Relaxed structures: Cmc21 WP2(021) on P-4m2 InGaSb2(100) [zincblende (110)]

5 cells of WP2(021) on 4 of InGaSb2(100), with [31-2] along [010]; the film is strained by +0.7% and −4.8% in the plane and +1.4% along its normal. The learned potential PET-MAD placed the film on the substrate, for up to three pairs of terminations. DFT then relaxed up to 6 Å on each side of the interface, with the rest of the substrate held and the rest of the film rigid, and the same atoms of each slab alone.

The interface (20 Ga, 20 In, 80 P, 40 Sb and 40 W atoms), relaxed in r2SCAN+rVV10:
200
Lattice="8.8893 0 0 0 12.7764 0 0 0 50.4" pbc="T T F"
Sb 2.215 4.46 7.023
Sb 6.66 4.46 7.023
Sb 2.215 10.848 7.023
Sb 6.66 10.848 7.023
In 4.438 5.939 7.773
In 8.882 5.939 7.773
In 4.438 12.327 7.773
In 8.882 12.327 7.773
Ga 2.228 3.246 9.405
Ga 6.672 3.246 9.405
Ga 2.228 9.634 9.405
Ga 6.672 9.634 9.405
Sb 0.003 1.752 9.465
Sb 4.448 1.752 9.465
Sb 0.003 8.14 9.465
Sb 4.448 8.14 9.465
In 0 0 11.682
In 4.445 0 11.682
Sb 2.222 4.681 11.682
Sb 6.667 4.681 11.682
In 0 6.388 11.682
In 4.445 6.388 11.682
Sb 2.222 11.069 11.682
Sb 6.667 11.069 11.682
Sb 0 1.708 13.905
Sb 4.445 1.708 13.905
Ga 2.222 3.194 13.905
Ga 6.667 3.194 13.905
Sb 0 8.096 13.905
Sb 4.445 8.096 13.905
Ga 2.222 9.582 13.905
Ga 6.667 9.582 13.905
In 0 0 16.127
In 4.445 0 16.127
Sb 2.222 4.681 16.127
Sb 6.667 4.681 16.127
In 0 6.388 16.127
In 4.445 6.388 16.127
Sb 2.222 11.069 16.127
Sb 6.667 11.069 16.127
Sb 0 1.708 18.349
Sb 4.445 1.708 18.349
Ga 2.222 3.194 18.349
Ga 6.667 3.194 18.349
Sb 0 8.096 18.349
Sb 4.445 8.096 18.349
Ga 2.222 9.582 18.349
Ga 6.667 9.582 18.349
In 0 0 20.572
In 4.445 0 20.572
Sb 2.222 4.681 20.572
Sb 6.667 4.681 20.572
In 0 6.388 20.572
In 4.445 6.388 20.572
Sb 2.222 11.069 20.572
Sb 6.667 11.069 20.572
Ga 2.234 3.088 22.682
Sb 8.835 8.228 22.711
Sb 8.862 1.703 22.779
Ga 2.302 9.522 22.782
Ga 6.579 9.647 22.791
Sb 4.46 1.644 22.857
Ga 6.631 3.221 22.852
Sb 4.484 7.983 22.9
Sb 1.986 4.762 24.697
In 8.636 6.377 24.749
Sb 6.735 11.219 24.933
In 0.227 12.731 24.947
In 4.45 6.044 25.036
Sb 2.36 11.008 25.01
In 4.464 0.084 25.274
Sb 6.722 4.422 25.292
Ga 1.544 3.296 26.816
Ga 6.776 9.421 26.82
Sb 4.06 2.388 26.893
Sb 0.189 8.089 26.959
Sb 4.393 8.1 27.05
Sb 8.654 1.296 27.336
Ga 2.329 9.783 27.386
Ga 6.15 3.694 28.279
P 1.348 4.412 29.032
P 4.934 12.155 29.021
P 3.184 1.849 29.18
P 8.437 7.028 29.16
P 6.691 9.63 29.178
P 1.264 0.814 29.385
P 6.6 5.84 29.428
P 3.09 10.966 29.392
P 8.325 3.416 29.477
P 4.916 8.426 29.51
P 5.292 3.299 30.503
P 7.022 0.746 30.626
P 3.495 5.827 30.649
P 1.692 8.396 30.645
P 8.778 10.968 30.652
W 1.1 6.132 30.816
W 4.623 0.982 30.9
W 2.833 3.562 30.86
W 8.171 8.696 30.906
W 6.384 11.262 30.891
W 0.169 1.901 31.325
W 3.716 9.542 31.337
W 1.918 12.094 31.285
W 7.321 4.492 31.424
W 5.516 6.988 31.359
P 2.509 1.515 32.13
P 4.271 11.739 32.148
P 0.743 4.094 32.152
P 7.88 6.66 32.178
P 6.054 9.204 32.167
P 0.192 0.051 32.983
P 7.303 2.599 32.996
P 5.523 5.136 33.004
P 3.749 7.702 32.997
P 1.97 10.274 32.989
P 5.485 1.53 33.184
P 3.698 4.077 33.181
P 1.928 6.635 33.179
P 0.159 9.201 33.198
P 7.26 11.758 33.191
P 2.533 1.588 34.294
P 0.762 4.144 34.308
P 7.874 6.701 34.326
P 6.086 9.259 34.319
P 4.308 11.81 34.304
W 0.083 1.845 34.645
W 7.194 4.4 34.645
W 5.416 6.955 34.645
W 3.638 9.511 34.645
W 1.861 12.066 34.645
W 6.316 0.181 35.118
W 4.538 2.737 35.118
W 2.76 5.292 35.118
W 0.982 7.847 35.118
W 8.094 10.402 35.118
P 6.881 2.378 35.924
P 5.103 4.933 35.924
P 3.325 7.489 35.924
P 1.547 10.044 35.924
P 8.659 12.599 35.924
P 4.534 0.903 36.73
P 2.757 3.458 36.73
P 0.979 6.013 36.73
P 8.09 8.569 36.73
P 6.312 11.124 36.73
P 0.947 2.341 36.94
P 8.059 4.896 36.94
P 6.281 7.451 36.94
P 4.503 10.007 36.94
P 2.725 12.562 36.94
P 6.892 2.42 38.071
P 5.114 4.975 38.071
P 3.336 7.531 38.071
P 1.558 10.086 38.071
P 8.67 12.641 38.071
W 6.211 0.129 38.407
W 4.433 2.684 38.407
W 2.655 5.239 38.407
W 0.877 7.795 38.407
W 7.989 10.35 38.407
W 1.829 1.042 38.862
W 0.051 3.597 38.862
W 7.162 6.152 38.862
W 5.384 8.708 38.862
W 3.606 11.263 38.862
P 4.143 0.672 39.758
P 2.365 3.227 39.758
P 0.587 5.782 39.758
P 7.698 8.338 39.758
P 5.92 10.893 39.758
P 0.02 1.711 40.401
P 7.131 4.266 40.401
P 5.353 6.821 40.401
P 3.576 9.377 40.401
P 1.798 11.932 40.401
P 7.109 0.616 40.656
P 5.331 3.171 40.656
P 3.553 5.727 40.656
P 1.775 8.282 40.656
P 8.887 10.837 40.656
P 4.165 0.734 41.985
W 1.667 0.953 41.988
P 2.387 3.29 41.985
W 8.778 3.508 41.988
P 0.609 5.845 41.985
W 7.001 6.064 41.988
P 7.721 8.4 41.985
W 5.223 8.619 41.988
P 5.943 10.956 41.985
W 3.445 11.174 41.988
W 6.251 1.897 42.468
W 4.473 4.452 42.468
W 2.695 7.007 42.468
W 0.917 9.562 42.468
W 8.028 12.118 42.468
P 8.531 1.516 43.396
P 6.753 4.072 43.396
P 4.975 6.627 43.396
P 3.197 9.182 43.396
P 1.419 11.737 43.396

The strained slab of Cmc21 WP2(021) alone (80 P and 40 W atoms), relaxed in r2SCAN+rVV10:
120
Lattice="8.8893 0 0 0 12.7764 0 0 0 28" pbc="T T F"
P 3.561 2.17 6.758
P 8.883 7.273 6.759
P 5.128 12.255 6.804
P 1.393 4.479 6.863
P 6.77 9.595 6.862
P 8.372 3.348 7.229
P 4.866 8.455 7.242
P 3.29 11.153 7.36
P 1.746 1.153 7.483
P 7.094 6.243 7.51
P 7.058 0.709 8.507
P 5.255 3.284 8.518
P 3.476 5.821 8.528
P 1.69 8.383 8.51
P 8.81 10.957 8.505
W 4.659 1.009 8.675
W 2.834 3.527 8.69
W 1.093 6.116 8.674
W 8.173 8.646 8.705
W 6.421 11.221 8.67
W 0.201 1.886 9.192
W 7.312 4.455 9.203
W 5.531 6.997 9.197
W 3.735 9.543 9.18
W 1.993 12.127 9.189
P 2.522 1.514 10.041
P 0.727 4.073 9.993
P 7.862 6.622 10.043
P 6.052 9.19 9.988
P 4.302 11.728 9.998
P 0.195 0.034 10.827
P 7.31 2.583 10.846
P 5.532 5.138 10.822
P 3.751 7.696 10.844
P 1.987 10.243 10.832
P 5.485 1.513 11.024
P 3.71 4.079 11.023
P 1.927 6.621 11.023
P 0.154 9.193 11.023
P 7.264 11.737 11.02
P 6.098 9.241 12.147
P 2.542 1.576 12.19
P 0.762 4.133 12.152
P 7.874 6.691 12.19
P 4.318 11.803 12.155
W 0.088 1.832 12.49
W 7.199 4.388 12.49
W 5.421 6.943 12.49
W 3.643 9.498 12.49
W 1.865 12.054 12.49
W 6.321 0.169 12.963
W 4.543 2.724 12.963
W 2.765 5.28 12.963
W 0.987 7.835 12.963
W 8.098 10.39 12.963
P 6.886 2.366 13.768
P 5.108 4.921 13.768
P 3.33 7.476 13.768
P 1.552 10.032 13.768
P 8.664 12.587 13.768
P 4.539 0.89 14.575
P 2.761 3.446 14.575
P 0.984 6.001 14.575
P 8.095 8.556 14.575
P 6.317 11.112 14.575
P 0.952 2.329 14.784
P 8.064 4.884 14.784
P 6.286 7.439 14.784
P 4.508 9.994 14.784
P 2.73 12.55 14.784
P 6.897 2.408 15.915
P 5.119 4.963 15.915
P 3.341 7.518 15.915
P 1.563 10.074 15.915
P 8.675 12.629 15.915
W 6.216 0.117 16.252
W 4.438 2.672 16.252
W 2.66 5.227 16.252
W 0.883 7.782 16.252
W 7.994 10.338 16.252
W 1.833 1.029 16.707
W 0.056 3.585 16.707
W 7.167 6.14 16.707
W 5.389 8.695 16.707
W 3.611 11.251 16.707
P 4.148 0.66 17.603
P 2.37 3.215 17.603
P 0.592 5.77 17.603
P 7.703 8.325 17.603
P 5.926 10.881 17.603
P 0.025 1.698 18.245
P 7.136 4.254 18.245
P 5.358 6.809 18.245
P 3.58 9.364 18.245
P 1.803 11.92 18.245
P 7.114 0.604 18.501
P 5.336 3.159 18.501
P 3.558 5.715 18.501
P 1.78 8.27 18.501
P 0.003 10.825 18.501
P 4.17 0.722 19.83
W 1.672 0.941 19.833
P 2.392 3.277 19.83
W 8.783 3.496 19.833
P 0.614 5.833 19.83
W 7.005 6.051 19.833
P 7.726 8.388 19.83
W 5.228 8.607 19.833
P 5.948 10.943 19.83
W 3.45 11.162 19.833
W 6.256 1.884 20.313
W 4.478 4.44 20.313
W 2.7 6.995 20.313
W 0.922 9.55 20.313
W 8.033 12.105 20.313
P 8.536 1.504 21.241
P 6.758 4.059 21.241
P 4.98 6.614 21.241
P 3.202 9.17 21.241
P 1.424 11.725 21.241

The interface (20 Ga, 20 In, 80 P, 40 Sb and 40 W atoms), relaxed in r2SCAN+rVV10:
200
Lattice="8.8893 0 0 0 12.7764 0 0 0 50.4" pbc="T T F"
Sb 4.442 1.559 6.917
Sb 8.887 1.559 6.917
Sb 4.442 7.947 6.917
Sb 8.887 7.947 6.917
Ga 2.219 2.757 7.777
Ga 6.664 2.757 7.777
Ga 2.219 9.146 7.777
Ga 6.664 9.146 7.777
In 0.003 0.079 9.35
In 4.447 0.079 9.35
In 0.003 6.468 9.35
In 4.447 6.468 9.35
Sb 2.222 4.736 9.51
Sb 6.666 4.736 9.51
Sb 2.222 11.124 9.51
Sb 6.666 11.124 9.51
Sb 0 1.708 11.677
Sb 4.445 1.708 11.677
Ga 2.222 3.194 11.677
Ga 6.667 3.194 11.677
Sb 0 8.096 11.677
Sb 4.445 8.096 11.677
Ga 2.222 9.582 11.677
Ga 6.667 9.582 11.677
In 0 0 13.9
In 4.445 0 13.9
Sb 2.222 4.681 13.9
Sb 6.667 4.681 13.9
In 0 6.388 13.9
In 4.445 6.388 13.9
Sb 2.222 11.069 13.9
Sb 6.667 11.069 13.9
Sb 0 1.708 16.122
Sb 4.445 1.708 16.122
Ga 2.222 3.194 16.122
Ga 6.667 3.194 16.122
Sb 0 8.096 16.122
Sb 4.445 8.096 16.122
Ga 2.222 9.582 16.122
Ga 6.667 9.582 16.122
In 0 0 18.345
In 4.445 0 18.345
Sb 2.222 4.681 18.345
Sb 6.667 4.681 18.345
In 0 6.388 18.345
In 4.445 6.388 18.345
Sb 2.222 11.069 18.345
Sb 6.667 11.069 18.345
Sb 0 1.708 20.567
Sb 4.445 1.708 20.567
Ga 2.222 3.194 20.567
Ga 6.667 3.194 20.567
Sb 0 8.096 20.567
Sb 4.445 8.096 20.567
Ga 2.222 9.582 20.567
Ga 6.667 9.582 20.567
In 4.465 6.299 22.691
Sb 2.137 11.175 22.703
In 8.772 0.064 22.807
Sb 2.217 4.667 22.794
Sb 6.7 4.656 22.796
In 4.484 12.717 22.785
In 0.005 6.418 22.868
Sb 6.679 10.971 22.865
Sb 4.33 8.157 24.763
Ga 2.117 9.56 24.778
Sb 0.023 1.881 24.947
Sb 4.502 1.615 25.042
Ga 2.388 3.171 25.012
Ga 6.609 3.238 25.091
Ga 6.711 9.348 25.058
Sb 0.076 7.915 25.29
In 0.067 12.605 26.747
Sb 6.297 5.291 26.792
In 3.685 6.408 26.787
Sb 2.4 11.09 26.941
Sb 6.586 11.116 27.127
Sb 1.947 4.22 27.418
In 4.479 0.197 27.483
In 8.487 6.744 28.052
P 7.287 2.545 29.131
P 5.516 4.99 29.231
P 3.681 7.594 29.151
P 1.845 10.166 29.249
P 0.123 0.009 29.281
P 5.44 1.389 29.548
P 3.591 3.959 29.488
P 0.014 8.984 29.529
P 1.786 6.59 29.595
P 7.231 11.572 29.61
P 7.629 6.45 30.555
P 0.46 3.896 30.736
P 4.026 11.555 30.73
P 2.217 1.347 30.77
P 5.82 8.98 30.757
W 5.176 6.71 30.936
W 3.417 9.291 30.92
W 8.708 1.635 31.002
W 6.945 4.141 30.988
W 1.614 11.846 30.991
W 4.243 2.482 31.41
W 2.498 5.048 31.421
W 0.753 7.641 31.525
W 7.84 10.143 31.46
W 6.048 12.692 31.451
P 4.837 4.678 32.225
P 3.075 7.244 32.249
P 6.599 2.121 32.255
P 1.315 9.812 32.273
P 8.384 12.35 32.271
P 4.297 0.647 33.091
P 2.515 3.206 33.093
P 0.738 5.755 33.094
P 7.85 8.284 33.101
P 6.074 10.853 33.102
P 0.695 2.135 33.296
P 7.812 4.682 33.282
P 6.023 7.23 33.276
P 4.253 9.787 33.28
P 2.483 12.352 33.296
P 6.634 2.188 34.407
P 4.86 4.742 34.392
P 3.089 7.296 34.405
P 1.31 9.855 34.422
P 8.413 12.409 34.422
W 4.187 2.442 34.746
W 2.409 4.998 34.746
W 0.631 7.553 34.746
W 7.742 10.108 34.746
W 5.965 12.664 34.746
W 1.53 0.779 35.219
W 8.642 3.334 35.219
W 6.864 5.89 35.219
W 5.086 8.445 35.219
W 3.308 11 35.219
P 3.873 0.421 36.025
P 2.096 2.976 36.025
P 0.318 5.531 36.025
P 7.429 8.086 36.025
P 5.651 10.642 36.025
P 8.639 1.5 36.832
P 6.861 4.056 36.832
P 5.083 6.611 36.832
P 3.305 9.166 36.832
P 1.527 11.722 36.832
P 6.829 0.383 37.041
P 5.051 2.938 37.041
P 3.273 5.494 37.041
P 1.496 8.049 37.041
P 8.607 10.604 37.041
P 3.885 0.462 38.172
P 2.107 3.018 38.172
P 0.329 5.573 38.172
P 7.44 8.128 38.172
P 5.662 10.684 38.172
W 1.426 0.727 38.508
W 8.537 3.282 38.508
W 6.76 5.837 38.508
W 4.982 8.392 38.508
W 3.204 10.948 38.508
W 5.933 1.639 38.964
W 4.155 4.195 38.964
W 2.377 6.75 38.964
W 0.599 9.305 38.964
W 7.71 11.861 38.964
P 8.247 1.27 39.859
P 6.469 3.825 39.859
P 4.691 6.38 39.859
P 2.913 8.935 39.859
P 1.135 11.491 39.859
P 4.124 2.308 40.502
P 2.346 4.864 40.502
P 0.568 7.419 40.502
P 7.68 9.974 40.502
P 5.902 12.53 40.502
P 2.324 1.214 40.758
P 0.546 3.769 40.758
P 7.657 6.324 40.758
P 5.88 8.88 40.758
P 4.102 11.435 40.758
P 8.269 1.332 42.086
W 5.771 1.551 42.089
P 6.491 3.887 42.086
W 3.993 4.106 42.089
P 4.713 6.443 42.086
W 2.215 6.661 42.089
P 2.935 8.998 42.086
W 0.438 9.217 42.089
P 1.157 11.553 42.086
W 7.549 11.772 42.089
W 1.465 2.494 42.569
W 8.577 5.05 42.569
W 6.799 7.605 42.569
W 5.021 10.16 42.569
W 3.243 12.716 42.569
P 3.745 2.114 43.497
P 1.968 4.669 43.497
P 0.19 7.224 43.497
P 7.301 9.78 43.497
P 5.523 12.335 43.497
